Relaxed surfaces of Sc6O5 (C2/m)

Miller indices refer to the conventional cell with roughly a = 5.5 Å, b = 9.5 Å, c = 5.5 Å, beta = 109.7°. A slab's termination, or an adsorbate's site, needn't be the most stable one. Unless it was free, the lattice is the bulk crystal's, which may come from another functional.

A (31-2) slab (35 O and 42 Sc atoms), relaxed in r2SCAN:
77
Lattice="7.0427 0 0 2.1169 11.1604 0 0 0 26.4568" pbc="T T F"
Sc 4.764 4.587 7.522
O 4.624 6.686 7.678
Sc 4.804 8.854 7.857
O 4.777 11.043 7.935
Sc 2.797 2.006 8.077
O 2.756 4.371 8.143
Sc 2.675 6.623 8.399
O 2.795 8.848 8.45
Sc 2.816 11.031 8.694
O 0.751 2.068 8.779
Sc 7.773 4.234 8.833
Sc 7.823 8.869 9.218
Sc 5.667 2.065 9.346
O 7.798 11.034 9.329
O 5.625 4.296 9.522
Sc 5.649 6.523 9.614
O 5.638 8.718 9.797
Sc 5.705 10.934 9.932
O 3.542 1.999 10.09
Sc 3.5 4.222 10.222
O 3.534 6.443 10.414
Sc 3.498 8.631 10.587
Sc 1.433 2.004 10.876
O 1.379 4.186 10.962
Sc 1.407 6.409 11.145
O 8.419 8.632 11.325
O 6.316 1.953 11.517
Sc 8.439 10.861 11.458
Sc 6.351 4.164 11.633
O 6.334 6.372 11.806
Sc 6.31 8.595 11.885
O 6.338 10.816 12.101
Sc 4.218 1.847 12.211
Sc 4.225 6.339 12.52
O 4.237 8.537 12.695
Sc 4.23 10.769 12.828
O 2.117 1.823 12.943
Sc 2.088 4.048 13.079
O 2.113 6.279 13.228
Sc 2.138 8.51 13.377
O 2.11 10.735 13.514
Sc 7.04 1.79 13.629
O 7.033 4.021 13.762
Sc 7.044 6.219 13.937
Sc 7.052 10.711 14.246
O 4.931 1.742 14.355
Sc 4.96 3.963 14.572
O 4.935 6.186 14.65
Sc 4.918 8.394 14.824
O 4.954 10.606 14.94
Sc 2.831 1.697 14.998
O 2.851 3.926 15.131
Sc 2.82 6.149 15.311
O 2.847 8.372 15.495
Sc 2.794 10.554 15.581
Sc 7.772 3.927 15.87
O 7.736 6.115 16.042
Sc 7.769 8.336 16.235
O 7.727 10.559 16.367
Sc 5.565 1.624 16.524
O 5.632 3.84 16.66
Sc 5.62 6.035 16.843
O 5.644 8.262 16.934
O 3.471 1.524 17.128
Sc 5.602 10.493 17.11
Sc 3.447 3.689 17.239
Sc 3.497 8.324 17.623
O 3.476 10.49 17.678
Sc 1.411 1.528 17.763
O 1.432 3.71 18.007
Sc 1.552 5.935 18.057
O 8.514 8.187 18.314
Sc 8.473 10.552 18.38
O 6.493 1.516 18.522
Sc 6.465 3.704 18.599
O 6.646 5.872 18.779
Sc 6.506 7.971 18.935

A (15-1) slab (30 O and 36 Sc atoms), relaxed in r2SCAN:
66
Lattice="6.302 0 0 -1.603 12.1193 0 0 0 25.3186" pbc="T T F"
Sc 3.113 2.102 7.631
Sc 0.017 11.552 8.013
Sc 3.041 11.58 8.002
O 1.548 6.929 8.061
O 4.675 6.958 8.068
O 3.118 4.008 8.501
Sc 1.487 8.891 8.509
Sc 4.731 8.932 8.494
O 1.612 1.488 8.935
Sc 3.118 6.074 8.933
O 4.629 1.48 8.957
Sc -0.043 6.199 9.022
O 1.533 10.968 9.517
O 4.675 10.993 9.504
Sc 1.52 3.482 9.799
Sc 4.714 3.491 9.798
O -0.032 8.17 10.093
Sc -0.045 0.89 10.256
Sc 3.121 0.829 10.404
O 1.547 5.564 10.599
O 4.683 5.573 10.576
Sc -0.033 10.235 10.851
Sc 3.114 10.281 10.874
O -0.031 2.899 11.235
O 3.128 2.919 11.21
Sc 1.541 7.604 11.535
Sc 4.706 7.591 11.538
O 4.757 0.185 11.788
Sc -0.031 4.944 12.078
Sc 3.114 4.969 12.073
O 1.555 9.67 12.361
O 4.701 9.674 12.357
Sc 4.702 2.239 12.65
Sc 1.578 2.297 12.668
O -0.024 6.982 12.961
O 3.123 6.986 12.958
Sc 1.563 11.686 13.245
Sc 4.708 11.712 13.241
O 1.523 4.352 13.53
Sc -0.029 9.064 13.78
Sc 3.136 9.052 13.783
O 0.009 1.637 14.084
O 3.152 1.617 14.109
Sc 1.563 6.375 14.445
Sc 4.71 6.421 14.468
O -0.006 11.083 14.743
O 3.13 11.091 14.719
Sc 3.159 3.707 14.915
Sc 0.023 3.646 15.062
O 4.71 8.486 15.226
Sc 1.566 1.045 15.52
Sc 4.76 1.054 15.52
O 0.002 5.662 15.815
O 3.144 5.688 15.802
Sc 4.72 10.457 16.297
O 4.668 3.048 16.384
O 1.651 3.056 16.361
Sc 1.56 10.582 16.385
O 3.162 0.528 16.817
Sc -0.054 7.723 16.825
Sc 3.19 7.764 16.809
Sc 1.636 5.076 17.317
Sc 4.66 5.104 17.305
O 0.002 9.697 17.251
O 3.129 9.726 17.258
Sc 3.167 2.434 17.688

A (11-1) slab (30 O and 36 Sc atoms), relaxed in r2SCAN:
66
Lattice="6.302 0 0 3.14 10.4522 0 0 0 27.0092" pbc="T T F"
O 3.145 10.136 7.674
Sc 3.135 3.717 8.185
Sc 6.289 3.685 8.233
Sc 4.713 9.011 8.182
Sc 7.874 9.011 8.17
O 1.588 2.317 8.811
O 4.695 2.31 8.803
O 6.3 7.575 8.829
O 3.13 7.59 8.886
Sc 4.718 6.112 9.304
Sc 6.297 0.916 9.354
Sc 3.145 0.959 9.431
Sc 7.856 6.142 9.371
O 3.121 4.77 10.134
O 6.297 4.79 10.129
O 4.718 9.94 10.094
O 7.861 9.947 10.101
Sc 1.566 3.347 10.789
Sc 4.703 3.374 10.776
Sc 6.302 8.564 10.843
Sc 3.127 8.556 10.873
O 7.851 7.081 11.446
O 3.143 1.872 11.469
Sc 1.574 0.419 12.148
Sc 4.71 0.43 12.151
Sc 3.125 5.684 12.17
Sc 6.288 5.678 12.159
O 1.556 4.288 12.83
O 4.71 4.287 12.821
O 3.127 9.52 12.886
O 6.284 9.52 12.877
Sc 3.14 2.852 13.458
Sc 6.276 2.886 13.546
Sc 7.865 8.059 13.463
Sc 4.699 8.094 13.551
O 1.555 1.426 14.132
O 4.712 1.426 14.123
O 3.129 6.659 14.189
O 6.283 6.658 14.179
Sc 4.714 5.261 14.839
Sc 3.125 0.074 14.861
Sc 6.291 0.063 14.858
Sc 7.853 5.268 14.85
O 4.696 9.074 15.54
O 6.29 3.864 15.564
Sc 4.712 2.39 16.136
Sc 1.537 2.381 16.166
Sc 3.136 7.572 16.233
Sc 6.274 7.598 16.22
O 3.121 1.006 16.915
O 6.28 0.999 16.908
O 4.718 6.175 16.875
O 7.844 6.155 16.88
Sc 6.285 4.804 17.639
Sc 4.694 9.987 17.578
Sc 3.121 4.834 17.705
Sc 7.844 10.03 17.655
O 4.709 3.355 18.123
O 1.539 3.371 18.18
O 3.144 8.635 18.207
O 6.251 8.629 18.198
Sc 3.126 1.934 18.827
Sc 6.267 1.935 18.839
Sc 4.704 7.229 18.825
Sc 7.852 7.261 18.776
O 4.694 0.81 19.335

A (20-3) slab (30 O and 36 Sc atoms), relaxed in r2SCAN with the first 28 atoms held:
66
Lattice="9.458 0 0 4.736 8.1868 0 0 0 24.8034" pbc="T T F"
Sc 2.089 1.205 10.486
Sc 10.003 3.922 10.457
Sc 8.404 6.695 10.457
O 4.195 0.601 10.884
O 2.621 3.331 10.884
O 10.505 6.059 10.884
Sc 6.271 0.009 11.31
Sc 4.727 2.726 11.282
Sc 3.148 5.423 11.31
O 6.816 2.126 11.742
O 5.253 4.835 11.742
Sc 8.921 1.538 12.174
Sc 7.342 4.235 12.203
Sc 5.798 6.952 12.174
O 1.564 0.902 12.601
O 9.448 3.63 12.601
O 7.873 6.36 12.601
Sc 3.665 0.266 13.027
Sc 2.065 3.039 13.027
Sc 9.979 5.756 12.998
O 12.068 5.155 13.459
O 10.505 7.865 13.459
Sc 6.314 1.795 13.891
Sc 4.715 4.567 13.891
Sc 12.594 7.264 13.92
O 8.39 1.203 14.317
O 6.816 3.931 14.317
O 5.243 6.66 14.317
O 0.358 0.207 7.648
O 8.175 2.949 7.736
O 6.647 5.6 7.736
Sc 8.517 4.913 7.826
Sc 10.014 2.173 7.893
Sc 6.896 7.58 7.893
O 10.586 4.315 8.246
O 9.036 7.002 8.246
Sc 4.729 0.902 8.779
Sc 3.149 3.641 8.779
Sc 11.024 6.358 8.858
O 6.797 0.273 9.156
O 5.221 3.011 9.154
O 3.64 5.746 9.156
Sc 13.647 7.871 9.433
Sc 7.31 2.367 9.505
Sc 5.709 5.143 9.505
O 9.45 1.814 9.981
O 6.302 7.272 9.981
Sc 1.059 0.611 14.789
Sc 8.939 3.316 14.811
Sc 7.346 6.077 14.811
O 3.169 0.019 15.153
O 1.603 2.734 15.153
Sc 11.581 4.843 15.695
Sc 9.991 7.6 15.695
Sc 3.656 2.109 15.794
O 5.794 1.536 16.008
O 4.231 4.246 16.008
O 12.094 6.976 16.039
Sc 7.847 0.907 16.413
Sc 6.317 3.644 16.365
Sc 4.715 6.338 16.413
O 8.256 2.961 16.993
O 6.698 5.664 16.993
Sc 10.359 2.411 17.269
Sc 8.744 5.044 17.344
Sc 7.274 7.76 17.269

A (221) slab (30 O and 36 Sc atoms), relaxed in r2SCAN with the first 25 atoms held:
66
Lattice="5.46 0 0 0.8883 12.968 0 0 0 26.0316" pbc="T T F"
Sc 2.708 4.018 11.071
O 3.622 12.007 11.205
Sc 3.643 6.994 11.366
O 3.648 2.044 11.514
Sc 4.562 10.037 11.677
O 4.544 5.042 11.831
Sc 4.527 0.048 11.985
O 5.44 8.041 12.148
Sc 5.446 3.09 12.296
O 0.895 11.045 12.457
Sc 0.921 6.066 12.591
Sc 1.792 9.06 12.949
O 1.819 4.081 13.083
Sc 2.727 12.037 13.244
O 2.733 7.086 13.391
Sc 2.758 2.111 13.555
O 3.629 10.084 13.709
Sc 3.611 5.09 13.863
O 3.636 0.115 14.026
Sc 4.53 8.132 14.173
O 4.551 3.12 14.335
Sc 5.466 11.109 14.468
Sc 5.448 1.134 14.827
O 0.903 9.123 14.96
Sc 0.923 4.111 15.122
O 0.211 1.757 7.697
Sc 1.055 9.845 7.679
O 1.22 4.821 8.028
Sc 1.817 12.891 7.972
O 1.972 8.05 8.197
Sc 1.729 2.924 8.259
O 2.715 10.916 8.49
Sc 2.642 6.105 8.553
O 2.71 0.894 8.735
Sc 3.742 8.981 8.796
Sc 4.524 11.9 9.124
O 4.483 6.985 9.337
Sc 4.508 1.926 9.419
O 5.514 9.982 9.636
Sc 5.426 5.043 9.706
O 0 0.002 9.936
Sc 0.829 7.976 10.099
O 0.861 3.011 10.202
O 1.803 6.009 10.539
Sc 1.793 11.02 10.458
Sc 1.826 1.033 10.772
O 1.796 12.136 15.269
Sc 1.859 7.154 15.444
O 1.82 2.156 15.638
Sc 2.706 10.157 15.762
O 2.71 5.151 15.917
Sc 2.732 0.186 16.105
O 3.625 8.189 16.216
Sc 3.672 3.203 16.443
O 4.577 1.263 16.796
Sc 4.504 6.197 16.83
O 5.476 4.191 17.124
Sc 5.421 9.174 17.088
Sc 6.243 12.168 17.247
O 0.893 7.221 17.42
Sc 0.913 2.142 17.6
O 1.726 10.229 17.743
Sc 1.74 5.236 17.861
O 1.575 0.208 18.038
Sc 2.644 8.283 18.174
Sc 3.298 11.398 18.613

A (130) slab (20 O and 24 Sc atoms), relaxed in r2SCAN:
44
Lattice="5.4577 0 0 -2.7097 9.0615 0 0 0 25.6334" pbc="T T F"
O -0.283 8.261 7.75
Sc -1.924 7.188 8.072
Sc 1.817 1.06 8.188
Sc 2.693 4.107 8.214
O 5.427 0.025 8.836
O 0.939 2.974 8.837
O 1.795 6.017 8.784
Sc 4.565 1.933 9.407
Sc 0.038 4.864 9.398
Sc 0.912 7.925 9.397
O 2.713 0.794 10.099
O 3.647 3.817 10.13
Sc 1.825 2.733 10.832
Sc 2.769 5.756 10.77
Sc -1.838 8.807 10.874
O -0.04 1.642 11.444
O 0.948 4.673 11.458
O 1.818 7.68 11.459
Sc 3.62 0.522 12.146
Sc -0.85 3.584 12.137
Sc 0.036 6.571 12.167
O 3.655 5.518 12.79
O -0.907 8.472 12.843
Sc 0.85 1.344 13.496
Sc 1.837 4.407 13.487
Sc 2.712 7.419 13.467
O 4.51 0.256 14.176
O 0.04 3.287 14.189
O 0.93 6.31 14.174
Sc 3.632 2.196 14.801
Sc -0.872 5.183 14.76
Sc -0.021 8.234 14.863
O 1.811 1.111 15.503
O 2.745 4.134 15.534
Sc 5.42 0.065 16.236
Sc 0.893 2.996 16.227
Sc 1.836 6.065 16.236
O 4.519 1.954 16.797
O 0.031 4.904 16.797
O 0.953 7.973 16.85
Sc 2.764 0.821 17.42
Sc 3.641 3.869 17.445
Sc -0.785 6.802 17.561
O 3.031 5.729 17.884

A (10-1) slab with H added as an adsorbate (1 H, 20 O and 24 Sc atoms), relaxed in RPBE with the first 22 atoms held:
45
Lattice="6.3986 0 0 0 9.5949 0 0 0 21.7673" pbc="T T F"
O 1.573 1.586 6.134
O 4.818 1.588 6.137
O 1.573 8.009 6.134
O 4.818 8.007 6.137
O 1.591 4.797 6.177
Sc 3.211 0 6.3
Sc 6.383 0 6.348
Sc 3.166 3.138 6.312
Sc 0.03 3.162 6.286
Sc 0.03 6.433 6.286
Sc 3.166 6.456 6.312
Sc 1.608 4.797 8.423
O 0.006 0 8.502
Sc 4.792 1.629 8.475
Sc 1.594 1.653 8.471
O 3.2 3.236 8.543
O 6.391 3.206 8.514
Sc 4.792 4.797 8.544
O 3.2 6.359 8.543
O 6.391 6.389 8.514
Sc 1.594 7.942 8.471
Sc 4.792 7.966 8.475
Sc 0.002 0 10.74
O 1.598 1.565 10.726
O 1.598 8.03 10.726
Sc 3.189 0 10.834
O 4.798 1.596 10.752
Sc 0.001 3.173 10.791
Sc 3.199 3.151 10.79
O 4.788 4.797 10.764
Sc 0.001 6.421 10.791
Sc 3.199 6.444 10.79
O 4.798 7.999 10.752
H 0.021 0 12.796
Sc 4.817 4.797 12.921
Sc 4.763 1.631 12.974
Sc 1.629 1.652 12.951
Sc 1.582 4.797 12.973
Sc 1.629 7.943 12.951
Sc 4.763 7.964 12.974
O 3.202 0 13.078
O 3.221 3.2 13.129
O 6.377 3.21 13.123
O 3.221 6.395 13.129
O 6.377 6.385 13.123

A (10-1) slab with H added as an adsorbate (1 H, 20 O and 24 Sc atoms), relaxed in RPBE with the first 22 atoms held:
45
Lattice="6.3986 0 0 0 9.5949 0 0 0 21.7673" pbc="T T F"
O 1.573 1.586 6.134
O 4.818 1.588 6.137
O 1.573 8.009 6.134
O 4.818 8.007 6.137
O 1.591 4.797 6.177
Sc 3.211 0 6.3
Sc 6.383 0 6.348
Sc 3.166 3.138 6.312
Sc 0.03 3.162 6.286
Sc 0.03 6.433 6.286
Sc 3.166 6.456 6.312
Sc 1.608 4.797 8.423
O 0.006 0 8.502
Sc 4.792 1.629 8.475
Sc 1.594 1.653 8.471
O 3.2 3.236 8.543
O 6.391 3.206 8.514
Sc 4.792 4.797 8.544
O 3.2 6.359 8.543
O 6.391 6.389 8.514
Sc 1.594 7.942 8.471
Sc 4.792 7.966 8.475
O 1.589 8.047 10.707
O 4.797 8.009 10.738
Sc 0.005 0.035 10.761
O 1.624 1.584 10.789
O 4.774 1.599 10.816
Sc 3.201 3.161 10.789
Sc 6.394 3.161 10.771
O 4.797 4.792 10.761
Sc 0.001 6.445 10.774
Sc 3.191 6.445 10.785
Sc 3.184 9.584 10.865
Sc 4.79 4.824 12.901
Sc 1.633 7.909 12.909
Sc 4.737 7.944 12.935
O 6.376 3.33 13.008
Sc 1.59 4.819 12.95
Sc 1.537 1.622 13.07
Sc 4.88 1.629 13.094
O 3.22 3.175 13.084
O 6.366 6.377 13.108
O 3.211 9.591 13.122
O 3.214 6.36 13.156
H 0.014 1.223 14.423

A (10-1) slab with H added as an adsorbate (1 H, 20 O and 24 Sc atoms), relaxed in RPBE with the first 22 atoms held:
45
Lattice="6.3986 0 0 0 9.5949 0 0 0 21.7673" pbc="T T F"
O 1.573 1.586 6.134
O 4.818 1.588 6.137
O 1.573 8.009 6.134
O 4.818 8.007 6.137
O 1.591 4.797 6.177
Sc 3.211 0 6.3
Sc 6.383 0 6.348
Sc 3.166 3.138 6.312
Sc 0.03 3.162 6.286
Sc 0.03 6.433 6.286
Sc 3.166 6.456 6.312
Sc 1.608 4.797 8.423
O 0.006 0 8.502
Sc 4.792 1.629 8.475
Sc 1.594 1.653 8.471
O 3.2 3.236 8.543
O 6.391 3.206 8.514
Sc 4.792 4.797 8.544
O 3.2 6.359 8.543
O 6.391 6.389 8.514
Sc 1.594 7.942 8.471
Sc 4.792 7.966 8.475
O 1.594 1.557 10.728
O 4.791 1.598 10.748
Sc 0.006 9.59 10.746
Sc 0.003 3.17 10.798
Sc 3.192 3.153 10.798
O 4.787 4.811 10.762
Sc 0.001 6.429 10.778
Sc 3.197 6.457 10.771
O 1.589 8.013 10.76
O 4.805 8.006 10.782
Sc 3.179 9.588 10.837
Sc 1.622 1.697 12.944
Sc 4.801 4.8 12.91
Sc 4.752 1.663 12.958
Sc 1.582 4.794 12.987
O 3.224 6.383 13.035
Sc 4.757 7.967 12.983
O 3.207 0.018 13.072
O 3.215 3.232 13.149
O 6.368 3.219 13.145
O 6.356 6.402 13.058
Sc 1.66 7.936 13.205
H 1.713 7.766 15.094

A (10-1) slab with OH added as an adsorbate (1 H, 21 O and 24 Sc atoms), relaxed in RPBE with the first 22 atoms held:
46
Lattice="6.3986 0 0 0 9.5949 0 0 0 21.7673" pbc="T T F"
O 1.573 1.586 6.134
O 4.818 1.588 6.137
O 1.573 8.009 6.134
O 4.818 8.007 6.137
O 1.591 4.797 6.177
Sc 3.211 0 6.3
Sc 6.383 0 6.348
Sc 3.166 3.138 6.312
Sc 0.03 3.162 6.286
Sc 0.03 6.433 6.286
Sc 3.166 6.456 6.312
Sc 1.608 4.797 8.423
O 0.006 0 8.502
Sc 4.792 1.629 8.475
Sc 1.594 1.653 8.471
O 3.2 3.236 8.543
O 6.391 3.206 8.514
Sc 4.792 4.797 8.544
O 3.2 6.359 8.543
O 6.391 6.389 8.514
Sc 1.594 7.942 8.471
Sc 4.792 7.966 8.475
O 1.582 1.545 10.717
O 4.798 1.585 10.749
Sc 3.189 3.145 10.793
Sc 6.393 3.149 10.766
O 4.802 4.807 10.765
Sc 3.205 6.447 10.786
Sc 6.392 6.448 10.754
O 1.623 8.014 10.799
O 4.773 8.002 10.824
Sc 6.398 9.552 10.757
Sc 3.185 0.013 10.86
Sc 1.623 1.718 12.933
Sc 1.583 4.775 12.942
Sc 4.777 4.774 12.899
Sc 4.731 1.679 12.963
O 6.374 6.258 12.961
O 6.36 3.243 13.079
O 3.221 6.442 13.064
Sc 1.542 7.985 13.116
Sc 4.888 7.975 13.143
O 3.204 9.592 13.11
O 3.204 3.255 13.171
O 0.035 8.221 14.654
H 0.034 9.146 14.967

A (10-1) slab with OH added as an adsorbate (1 H, 21 O and 24 Sc atoms), relaxed in RPBE with the first 22 atoms held:
46
Lattice="6.3986 0 0 0 9.5949 0 0 0 21.7673" pbc="T T F"
O 1.573 1.586 6.134
O 4.818 1.588 6.137
O 1.573 8.009 6.134
O 4.818 8.007 6.137
O 1.591 4.797 6.177
Sc 3.211 0 6.3
Sc 6.383 0 6.348
Sc 3.166 3.138 6.312
Sc 0.03 3.162 6.286
Sc 0.03 6.433 6.286
Sc 3.166 6.456 6.312
Sc 1.608 4.797 8.423
O 0.006 0 8.502
Sc 4.792 1.629 8.475
Sc 1.594 1.653 8.471
O 3.2 3.236 8.543
O 6.391 3.206 8.514
Sc 4.792 4.797 8.544
O 3.2 6.359 8.543
O 6.391 6.389 8.514
Sc 1.594 7.942 8.471
Sc 4.792 7.966 8.475
O 1.6 1.548 10.727
Sc 0.004 9.588 10.739
O 4.79 1.597 10.75
Sc 0.006 3.168 10.796
Sc 3.196 3.152 10.792
O 4.784 4.816 10.763
Sc 6.389 6.428 10.769
Sc 3.197 6.457 10.762
O 1.589 8.012 10.8
O 4.801 8.007 10.786
Sc 3.186 9.592 10.822
Sc 1.625 1.72 12.943
Sc 4.803 4.793 12.908
O 3.198 0.017 13.038
Sc 4.767 1.663 12.963
Sc 1.577 4.792 12.979
O 3.205 6.393 13.016
O 6.359 6.403 13.048
Sc 4.747 7.966 12.976
O 3.222 3.233 13.148
O 6.373 3.23 13.151
Sc 1.635 7.963 13.314
O 1.726 7.826 15.251
H 1.322 8.31 15.982

A (131) slab with H added as an adsorbate (1 H, 20 O and 24 Sc atoms), relaxed in RPBE with the first 22 atoms held:
45
Lattice="7.1507 0 0 2.8591 8.6023 0 0 0 21.7439" pbc="T T F"
O 0.028 0.01 6.149
O 2.831 1.445 6.123
O 5.742 2.874 6.149
O 7.149 7.155 6.125
O 1.431 4.283 6.165
Sc 5.014 0.715 6.332
Sc 7.833 2.135 6.345
Sc 3.575 3.508 6.307
Sc 6.485 5.005 6.28
Sc 9.247 6.51 6.307
Sc 5.059 7.948 6.299
Sc 1.437 4.319 8.418
Sc 7.153 7.132 8.447
Sc 2.849 1.443 8.46
O 0.73 2.169 8.511
Sc 5.716 2.902 8.473
O 3.555 3.606 8.533
O 6.444 5.012 8.511
Sc 4.291 5.733 8.5
O 2.155 6.426 8.534
O 4.987 7.883 8.515
Sc 2.873 8.584 8.47
O 7.137 0.012 10.735
O 2.885 1.419 10.709
O 5.706 2.849 10.725
O 4.3 5.739 10.73
O 7.145 7.194 10.708
Sc 4.996 0.708 10.824
Sc 0.72 2.123 10.774
Sc 3.586 3.576 10.778
Sc 6.413 5.032 10.773
Sc 9.294 6.493 10.786
Sc 5.005 7.893 10.755
H 5.029 7.883 12.81
Sc 2.859 1.505 12.928
Sc 5.756 2.886 12.897
Sc 8.571 4.308 12.911
Sc 4.248 5.68 12.939
Sc 7.191 7.134 12.93
Sc 7.111 0.018 12.962
O 5.02 0.738 13.081
O 7.846 2.156 13.09
O 3.602 3.578 13.112
O 6.407 5.016 13.093
O 9.287 6.464 13.102

A (131) slab with H added as an adsorbate (1 H, 20 O and 24 Sc atoms), relaxed in RPBE with the first 22 atoms held:
45
Lattice="7.1507 0 0 2.8591 8.6023 0 0 0 21.7439" pbc="T T F"
O 0.028 0.01 6.149
O 2.831 1.445 6.123
O 5.742 2.874 6.149
O 7.149 7.155 6.125
O 1.431 4.283 6.165
Sc 5.014 0.715 6.332
Sc 7.833 2.135 6.345
Sc 3.575 3.508 6.307
Sc 6.485 5.005 6.28
Sc 9.247 6.51 6.307
Sc 5.059 7.948 6.299
Sc 1.437 4.319 8.418
Sc 7.153 7.132 8.447
Sc 2.849 1.443 8.46
O 0.73 2.169 8.511
Sc 5.716 2.902 8.473
O 3.555 3.606 8.533
O 6.444 5.012 8.511
Sc 4.291 5.733 8.5
O 2.155 6.426 8.534
O 4.987 7.883 8.515
Sc 2.873 8.584 8.47
Sc 0.715 2.111 10.743
O 4.302 5.742 10.714
O 7.158 7.22 10.701
O 7.117 0.003 10.778
Sc 4.994 0.709 10.826
O 2.884 1.43 10.752
O 5.698 2.848 10.75
Sc 3.579 3.57 10.767
Sc 6.415 5.055 10.766
Sc 2.152 6.476 10.789
Sc 4.997 7.914 10.771
Sc 5.723 2.9 12.9
Sc 8.577 4.326 12.893
Sc 4.229 5.653 12.897
Sc 7.222 7.078 12.897
Sc 2.773 1.43 13.034
O 7.786 2.256 12.966
Sc 0.06 0.059 13.071
O 5.034 0.714 13.057
O 3.582 3.537 13.101
O 6.4 5.001 13.105
O 2.189 6.478 13.133
H 1.611 0.4 14.409

A (131) slab with H added as an adsorbate (1 H, 20 O and 24 Sc atoms), relaxed in RPBE with the first 22 atoms held:
45
Lattice="7.1507 0 0 2.8591 8.6023 0 0 0 21.7439" pbc="T T F"
O 0.028 0.01 6.149
O 2.831 1.445 6.123
O 5.742 2.874 6.149
O 7.149 7.155 6.125
O 1.431 4.283 6.165
Sc 5.014 0.715 6.332
Sc 7.833 2.135 6.345
Sc 3.575 3.508 6.307
Sc 6.485 5.005 6.28
Sc 9.247 6.51 6.307
Sc 5.059 7.948 6.299
Sc 1.437 4.319 8.418
Sc 7.153 7.132 8.447
Sc 2.849 1.443 8.46
O 0.73 2.169 8.511
Sc 5.716 2.902 8.473
O 3.555 3.606 8.533
O 6.444 5.012 8.511
Sc 4.291 5.733 8.5
O 2.155 6.426 8.534
O 4.987 7.883 8.515
Sc 2.873 8.584 8.47
O 7.128 0.008 10.742
O 2.883 1.415 10.712
O 5.693 2.859 10.735
O 4.317 5.75 10.738
O 7.144 7.189 10.744
Sc 4.995 0.698 10.8
Sc 0.715 2.119 10.768
Sc 3.577 3.582 10.78
Sc 6.431 5.038 10.762
Sc 9.29 6.489 10.771
Sc 5.008 7.897 10.756
Sc 2.849 1.541 12.919
Sc 5.753 2.894 12.895
Sc 8.573 4.3 12.919
Sc 4.217 5.67 12.924
Sc 7.096 0.042 12.95
O 4.995 0.752 13.031
O 6.391 5.021 13.041
O 2.155 6.487 13.049
O 7.839 2.149 13.113
O 3.605 3.586 13.118
Sc 7.22 7.118 13.185
H 7.19 7.123 15.079

A (131) slab with OH added as an adsorbate (1 H, 21 O and 24 Sc atoms), relaxed in RPBE with the first 22 atoms held:
46
Lattice="7.1507 0 0 2.8591 8.6023 0 0 0 21.7439" pbc="T T F"
O 0.028 0.01 6.149
O 2.831 1.445 6.123
O 5.742 2.874 6.149
O 7.149 7.155 6.125
O 1.431 4.283 6.165
Sc 5.014 0.715 6.332
Sc 7.833 2.135 6.345
Sc 3.575 3.508 6.307
Sc 6.485 5.005 6.28
Sc 9.247 6.51 6.307
Sc 5.059 7.948 6.299
Sc 1.437 4.319 8.418
Sc 7.153 7.132 8.447
Sc 2.849 1.443 8.46
O 0.73 2.169 8.511
Sc 5.716 2.902 8.473
O 3.555 3.606 8.533
O 6.444 5.012 8.511
Sc 4.291 5.733 8.5
O 2.155 6.426 8.534
O 4.987 7.883 8.515
Sc 2.873 8.584 8.47
Sc 0.717 2.099 10.728
O 4.302 5.744 10.721
O 7.15 7.218 10.703
O 7.113 0.001 10.784
Sc 4.995 0.701 10.826
O 2.882 1.434 10.764
O 5.703 2.845 10.756
Sc 3.585 3.569 10.766
Sc 6.415 5.057 10.756
Sc 9.301 6.477 10.79
Sc 4.992 7.918 10.772
O 7.789 2.264 12.923
Sc 5.722 2.898 12.898
Sc 8.582 4.325 12.896
Sc 4.241 5.634 12.918
Sc 7.231 7.049 12.915
O 5.039 0.719 13.046
Sc 0.055 0.054 13.119
Sc 2.771 1.415 13.086
O 3.585 3.52 13.094
O 6.419 4.971 13.073
O 2.195 6.471 13.137
O 1.54 0.531 14.639
H 4.818 8.307 14.953

A (131) slab with OH added as an adsorbate (1 H, 21 O and 24 Sc atoms), relaxed in RPBE with the first 22 atoms held:
46
Lattice="7.1507 0 0 2.8591 8.6023 0 0 0 21.7439" pbc="T T F"
O 0.028 0.01 6.149
O 2.831 1.445 6.123
O 5.742 2.874 6.149
O 7.149 7.155 6.125
O 1.431 4.283 6.165
Sc 5.014 0.715 6.332
Sc 7.833 2.135 6.345
Sc 3.575 3.508 6.307
Sc 6.485 5.005 6.28
Sc 9.247 6.51 6.307
Sc 5.059 7.948 6.299
Sc 1.437 4.319 8.418
Sc 7.153 7.132 8.447
Sc 2.849 1.443 8.46
O 0.73 2.169 8.511
Sc 5.716 2.902 8.473
O 3.555 3.606 8.533
O 6.444 5.012 8.511
Sc 4.291 5.733 8.5
O 2.155 6.426 8.534
O 4.987 7.883 8.515
Sc 2.873 8.584 8.47
O 7.143 0.015 10.75
O 2.865 1.42 10.734
Sc 7.849 2.117 10.739
O 4.313 5.728 10.743
O 7.132 7.201 10.717
Sc 5.001 7.891 10.722
Sc 5.005 0.715 10.795
O 5.713 2.869 10.841
Sc 3.6 3.57 10.76
Sc 6.429 5.039 10.753
Sc 9.291 6.501 10.786
Sc 2.858 1.496 12.934
Sc 8.577 4.316 12.907
Sc 4.222 5.678 12.941
Sc 7.205 7.103 12.923
O 4.985 0.725 13.009
O 0.71 2.13 13
O 3.584 3.573 13.04
O 6.402 5.01 13.01
Sc 9.952 8.601 12.966
O 9.297 6.461 13.133
Sc 5.746 2.878 13.295
O 5.77 2.85 15.212
H 5.814 2.83 16.172
